Relaxed crystal structures

ScFe2Si2 (Pbcm), relaxed in PBE:
{"group": "Pbcm", "cell": {"a": 7.452, "b": 7.083, "c": 4.986}, "sites": [["Sc", "4d", 0.2477, 0.095, 0.25], ["Fe", "4c", 0.6167, 0.25, 0], ["Fe", "4d", 0.115, 0.4886, 0.25], ["Si", "4c", 0.9508, 0.25, 0], ["Si", "4d", 0.416, 0.4503, 0.25]]}

ScFe4Si2 (Pnnm), relaxed in PBE:
{"group": "Pnnm", "cell": {"a": 6.68, "b": 7.118, "c": 3.781}, "sites": [["Sc", "2a", 0, 0, 0], ["Fe", "4g", 0.149, 0.3994, 0], ["Fe", "4g", 0.4185, 0.1501, 0], ["Si", "4g", 0.2727, 0.706, 0]]}

ScFe2Ge2 (Pbcm), relaxed in PBE:
{"group": "Pbcm", "cell": {"a": 7.657, "b": 7.253, "c": 5.174}, "sites": [["Sc", "4d", 0.2455, 0.0911, 0.25], ["Fe", "4c", 0.619, 0.25, 0], ["Fe", "4d", 0.1143, 0.4863, 0.25], ["Ge", "4c", 0.9513, 0.25, 0], ["Ge", "4d", 0.4138, 0.4444, 0.25]]}

ScFe2Sn2 (Pbcm), relaxed in PBE:
{"group": "Pbcm", "cell": {"a": 8.294, "b": 7.646, "c": 5.607}, "sites": [["Sc", "4d", 0.2337, 0.0809, 0.25], ["Fe", "4c", 0.6267, 0.25, 0], ["Fe", "4d", 0.115, 0.4792, 0.25], ["Sn", "4c", 0.9488, 0.25, 0], ["Sn", "4d", 0.4156, 0.4375, 0.25]]}

Fe2ScS4 (C2/m), relaxed in PBE:
{"group": "C2/m", "cell": {"a": 6.353, "b": 3.704, "c": 12.893, "beta": 90.95}, "sites": [["Fe", "4i", 0.3511, 0, 0.2905], ["Sc", "2a", 0, 0, 0], ["S", "4i", 0.3192, 0, 0.6582], ["S", "4i", 0.3381, 0, 0.1113]]}

ScFe2Ir5 (I4/mmm), relaxed in PBE:
{"group": "I4/mmm", "cell": {"a": 3.895, "c": 15.006}, "sites": [["Sc", "2a", 0, 0, 0], ["Ir", "2b", 0, 0, 0.5], ["Ir", "8g", 0, 0.5, 0.136], ["Fe", "4e", 0, 0, 0.251]]}

ScFe2Rh5 (I4/mmm), relaxed in PBE:
{"group": "I4/mmm", "cell": {"a": 3.912, "c": 14.833}, "sites": [["Sc", "2a", 0, 0, 0], ["Rh", "2b", 0, 0, 0.5], ["Rh", "8g", 0, 0.5, 0.1367], ["Fe", "4e", 0, 0, 0.2506]]}

ScFe4P2 (P42/mnm), relaxed in PBE:
{"group": "P4_2/mnm", "cell": {"a": 6.902, "c": 3.577}, "sites": [["Sc", "2b", 0, 0, 0.5], ["Fe", "8i", 0.0821, 0.3401, 0], ["P", "4g", 0.2196, 0.7804, 0]]}

FeIr (P4/mmm), relaxed in PBE:
{"group": "P4/mmm", "cell": {"a": 2.728, "c": 3.552}, "sites": [["Fe", "1a", 0, 0, 0], ["Ir", "1d", 0.5, 0.5, 0.5]]}

ScFeRh2 (P4/mmm), relaxed in PBE:
{"group": "P4/mmm", "cell": {"a": 3.131, "c": 6.193}, "sites": [["Sc", "1a", 0, 0, 0], ["Fe", "1b", 0, 0, 0.5], ["Rh", "2h", 0.5, 0.5, 0.268]]}

ScTiFe4 (P-3m1), relaxed in PBE:
{"group": "P-3m1", "cell": {"a": 4.846, "c": 7.913}, "sites": [["Sc", "2d", "1/3", "2/3", 0.0658], ["Ti", "2d", "1/3", "2/3", 0.4416], ["Fe", "1a", 0, 0, 0], ["Fe", "1b", 0, 0, 0.5], ["Fe", "6i", 0.8313, 0.1687, 0.2579]]}

ScFe2Rh5 (P4/mmm), relaxed in PBE:
{"group": "P4/mmm", "cell": {"a": 3.907, "c": 14.832}, "sites": [["Sc", "2g", 0, 0, 0.1314], ["Rh", "2h", 0.5, 0.5, 0.1339], ["Rh", "2f", 0, 0.5, 0], ["Rh", "4i", 0, 0.5, 0.2698], ["Rh", "2e", 0, 0.5, 0.5], ["Fe", "2g", 0, 0, 0.3835], ["Fe", "2h", 0.5, 0.5, 0.3832]]}
